Relaxed point defects in ScSiS3 (P-31m)

Each is one defect in a periodic cell, named by the atoms that it adds and removes. Nearby atoms may have rearranged, and its site needn't be the most stable one. Unless it was free, the lattice is the bulk crystal's, which may come from another functional.

One S vacancy (S35Sc12Si12), relaxed in r2SCAN:
59
Lattice="-9.3426 -5.3939 0 9.3426 -5.3939 0 -18.6852 0 13.3731" pbc="T T T"
Sc -3.004 -8.997 0.117
Sc 0.03 -7.189 0.066
Sc 0.03 -3.599 0.066
Sc -3.004 -1.791 0.117
Si 3.188 -5.394 1.15
Si -3.115 -5.394 1.155
Si -8.947 -5.394 1.419
S -0.939 -8.989 1.597
S -4.203 -7.179 1.64
S 2.14 -7.211 1.629
S -4.203 -3.609 1.64
S 2.14 -3.577 1.629
S -0.939 -1.799 1.597
S -1.033 -5.394 1.67
S 5.252 -5.394 1.697
S -5.137 -8.983 5.111
S -8.249 -7.199 5.108
S -2.024 -7.199 5.107
S -11.375 -5.394 5.107
S -5.149 -5.394 5.109
S 1.081 -5.394 5.107
S -8.249 -3.589 5.108
S -2.024 -3.589 5.107
S -5.137 -1.805 5.111
Si -15.522 -5.394 5.612
Si -9.291 -5.394 5.608
Si -3.065 -5.394 5.61
Sc -9.294 -8.989 6.719
Sc -12.405 -7.192 6.719
Sc -6.18 -7.192 6.722
Sc -12.405 -3.596 6.719
Sc -6.18 -3.596 6.722
Sc -9.294 -1.799 6.719
Si -15.522 -5.394 7.83
Si -9.293 -5.394 7.828
Si -3.064 -5.394 7.829
S -13.448 -8.984 8.332
S -16.564 -7.198 8.333
S -10.335 -7.199 8.33
S -19.666 -5.394 8.331
S -13.437 -5.394 8.332
S -7.209 -5.394 8.332
S -16.564 -3.59 8.333
S -10.335 -3.589 8.33
S -13.448 -1.804 8.332
S -20.724 -7.199 11.815
S -14.427 -7.161 11.762
S -23.862 -5.394 11.808
S -17.599 -5.394 11.796
S -20.724 -3.589 11.815
S -14.427 -3.627 11.762
S -17.602 -8.993 11.859
S -11.316 -5.394 11.921
S -17.602 -1.795 11.859
Si -21.756 -5.394 12.311
Si -15.529 -5.394 12.299
Si -9.252 -5.394 12.556
Sc -15.477 -8.861 13.265
Sc -15.477 -1.927 13.265
